Relaxed structures: Fm-3m TaC(100) on R-3c AlF3(01-12)

5 cells of TaC(100) on 2 of AlF3(01-12), with [031] along [20-2-1]; the film is strained by +0.3% and −3.7% in the plane and +0.6% along its normal. The learned potential PET-MAD placed the film on the substrate, for up to three pairs of terminations. DFT then relaxed up to 6 Å on each side of the interface, with the rest of the substrate held and the rest of the film rigid, and the same atoms of each slab alone.

The interface (24 Al, 30 C, 72 F and 30 Ta atoms), relaxed in r2SCAN+rVV10:
156
Lattice="4.7951 4.9969 0 -4.7951 4.9969 0 0 0 48" pbc="T T F"
F -0.484 1.122 6.859
F -0.484 6.119 6.859
F 1.519 2.048 8.239
F -3.69 4.502 8.184
F 1.105 4.502 8.184
F 1.519 7.045 8.239
Al 0.034 0.986 8.44
Al 0.034 5.983 8.44
Al -2.402 3.463 8.789
Al 2.393 3.463 8.789
F -1.369 4.879 8.902
F 3.426 4.879 8.902
F -0.945 2.482 8.951
F -0.945 7.479 8.951
F 0.468 0.884 10.294
F 0.468 5.881 10.294
F -2.943 3.39 10.433
F 1.852 3.39 10.433
F -1.443 1.811 11.735
F -0.96 4.304 11.732
F 3.835 4.304 11.732
F -1.443 6.808 11.735
Al 0.007 0.793 12.054
Al -2.393 3.288 12.133
Al 2.402 3.288 12.133
Al 0.007 5.79 12.054
F 0.957 2.273 12.451
F -3.354 4.771 12.451
F 1.441 4.771 12.451
F 0.956 7.269 12.451
F -0.484 0.692 13.83
F -1.913 3.191 13.83
F 2.882 3.191 13.83
F -0.485 5.689 13.83
F 1.441 1.61 15.209
F -3.839 4.108 15.209
F 0.956 4.108 15.209
F 1.441 6.607 15.209
Al 0 0.593 15.559
Al -2.398 3.092 15.559
Al 2.398 3.092 15.559
Al 0 5.59 15.559
F -0.956 2.075 15.908
F -1.441 4.573 15.908
F 3.354 4.573 15.908
F -0.956 7.072 15.908
F 1.913 2.993 17.287
F -4.311 5.491 17.287
F 0.484 5.491 17.287
F 1.913 7.99 17.287
F -0.957 3.911 18.666
F -1.441 6.409 18.666
F 3.354 6.409 18.666
F -0.957 8.908 18.666
Al 0 0.395 19.016
Al -2.398 2.894 19.016
Al 2.398 2.894 19.016
Al 0 5.392 19.016
F 0.956 1.877 19.365
F -3.354 4.376 19.365
F 1.441 4.376 19.365
F 0.957 6.874 19.365
F -1.913 2.795 20.744
F -0.484 5.293 20.744
F 4.311 5.293 20.744
F -1.913 7.792 20.744
F 0.966 3.705 22.11
F -3.335 6.215 22.103
F 0.954 8.698 22.137
F 1.448 6.206 22.174
Al 0.013 0.207 22.45
Al -2.394 2.696 22.504
Al 2.408 2.697 22.506
Al -0.004 5.181 22.455
F -0.942 1.688 22.829
F -1.457 4.189 22.8
F 3.368 4.188 22.825
F -0.94 6.673 22.841
F 0.434 4.962 24.177
F -4.236 5.173 24.159
F 1.931 2.599 24.254
F 1.985 7.637 24.27
F -0.996 8.656 25.443
F -1.51 5.953 25.621
F 3.368 6.048 25.688
Al 0.029 0.069 25.826
F -1.044 3.531 25.918
Al -0.043 4.971 25.87
Al -2.342 7.546 26.046
F 0.787 6.469 26.127
Al 2.276 7.473 26.081
F 0.967 1.488 26.367
F -3.499 3.983 26.361
F 1.362 4 26.362
F -1.537 7.623 27.55
F 2.417 7.132 27.733
C -0.02 5.912 29.733
C 2.863 4.912 29.768
C -2.911 6.91 29.83
C 0.949 8.918 29.762
C -0.956 2.923 29.853
Ta 1.908 6.924 29.92
Ta -0.986 7.906 29.912
Ta -0.01 0.914 29.971
Ta 0.939 3.918 29.97
Ta -1.931 4.917 29.971
C -0.008 0.913 32.039
C 0.934 3.919 32.04
C -1.933 4.917 32.04
C -0.981 7.917 32.036
Ta -0.987 2.911 32.124
Ta 2.862 4.917 32.106
Ta -0.001 5.93 32.1
Ta -2.886 6.921 32.123
C 1.907 6.911 32.053
Ta 0.93 8.893 32.1
Ta -0.024 0.92 34.28
C -0.976 2.919 34.337
Ta 0.949 3.914 34.279
Ta -1.937 4.916 34.279
C 2.859 4.915 34.329
C -0.019 5.914 34.322
C -2.895 6.912 34.336
Ta 1.899 6.915 34.264
Ta -0.976 7.912 34.262
C 0.942 8.914 34.325
C -0.018 0.917 36.54
Ta -0.977 2.916 36.54
C 0.941 3.915 36.54
C -1.937 4.915 36.54
Ta 2.859 4.915 36.54
Ta -0.018 5.914 36.54
Ta -2.896 6.913 36.54
C 1.9 6.913 36.54
C -0.977 7.913 36.54
Ta 0.941 8.912 36.54
Ta -0.019 0.918 38.72
Ta 0.94 3.916 38.72
Ta -1.937 4.915 38.72
Ta 1.899 6.914 38.72
Ta -0.978 7.913 38.72
C -0.978 2.916 38.8
C 2.858 4.914 38.8
C -0.019 5.914 38.8
C -2.897 6.913 38.8
C 0.94 8.912 38.8
Ta -0.976 2.919 40.868
Ta 2.86 4.918 40.868
Ta -0.017 5.917 40.868
Ta -2.894 6.917 40.868
Ta 0.943 8.915 40.868
C -0.016 0.919 41.107
C 0.943 3.917 41.107
C -1.935 4.917 41.107
C 1.902 6.916 41.107
C -0.975 7.915 41.107

The strained slab of Fm-3m TaC(100) alone (30 C and 30 Ta atoms), relaxed in r2SCAN+rVV10:
60
Lattice="4.7951 4.9969 0 -4.7951 4.9969 0 0 0 25.6" pbc="T T F"
C -1.023 2.903 7.153
C 2.813 4.902 7.153
C -0.064 5.901 7.153
C -2.941 6.901 7.153
C 0.895 8.9 7.153
Ta -0.064 0.904 7.349
Ta 0.895 3.902 7.349
Ta -1.982 4.902 7.349
Ta 1.854 6.901 7.349
Ta -1.023 7.9 7.349
C -0.064 0.905 9.419
C 0.895 3.903 9.419
C -1.982 4.902 9.419
C 1.854 6.901 9.419
C -1.023 7.9 9.419
Ta -1.023 2.903 9.5
Ta 2.813 4.902 9.5
Ta -0.064 5.901 9.5
Ta -2.941 6.901 9.5
Ta 0.895 8.9 9.5
Ta -0.064 0.906 11.651
C -1.023 2.904 11.712
Ta 0.895 3.903 11.65
Ta -1.982 4.902 11.651
C 2.813 4.903 11.712
C -0.064 5.902 11.712
C -2.941 6.901 11.712
Ta 1.854 6.902 11.651
Ta -1.023 7.901 11.651
C 0.895 8.9 11.712
C -0.064 0.905 13.918
Ta -1.023 2.904 13.918
C 0.895 3.903 13.918
C -1.982 4.902 13.918
Ta 2.813 4.902 13.918
Ta -0.064 5.902 13.918
Ta -2.941 6.901 13.918
C 1.854 6.901 13.918
C -1.023 7.9 13.918
Ta 0.895 8.9 13.918
Ta -0.064 0.905 16.098
Ta 0.894 3.904 16.098
Ta -1.983 4.903 16.098
Ta 1.854 6.902 16.098
Ta -1.024 7.901 16.098
C -1.024 2.903 16.177
C 2.812 4.902 16.177
C -0.065 5.901 16.177
C -2.942 6.901 16.177
C 0.894 8.9 16.177
Ta -1.021 2.907 18.246
Ta 2.815 4.906 18.246
Ta -0.062 5.905 18.246
Ta -2.939 6.904 18.246
Ta 0.897 8.903 18.246
C -0.062 0.907 18.484
C 0.897 3.905 18.484
C -1.98 4.904 18.484
C 1.856 6.903 18.484
C -1.021 7.903 18.484
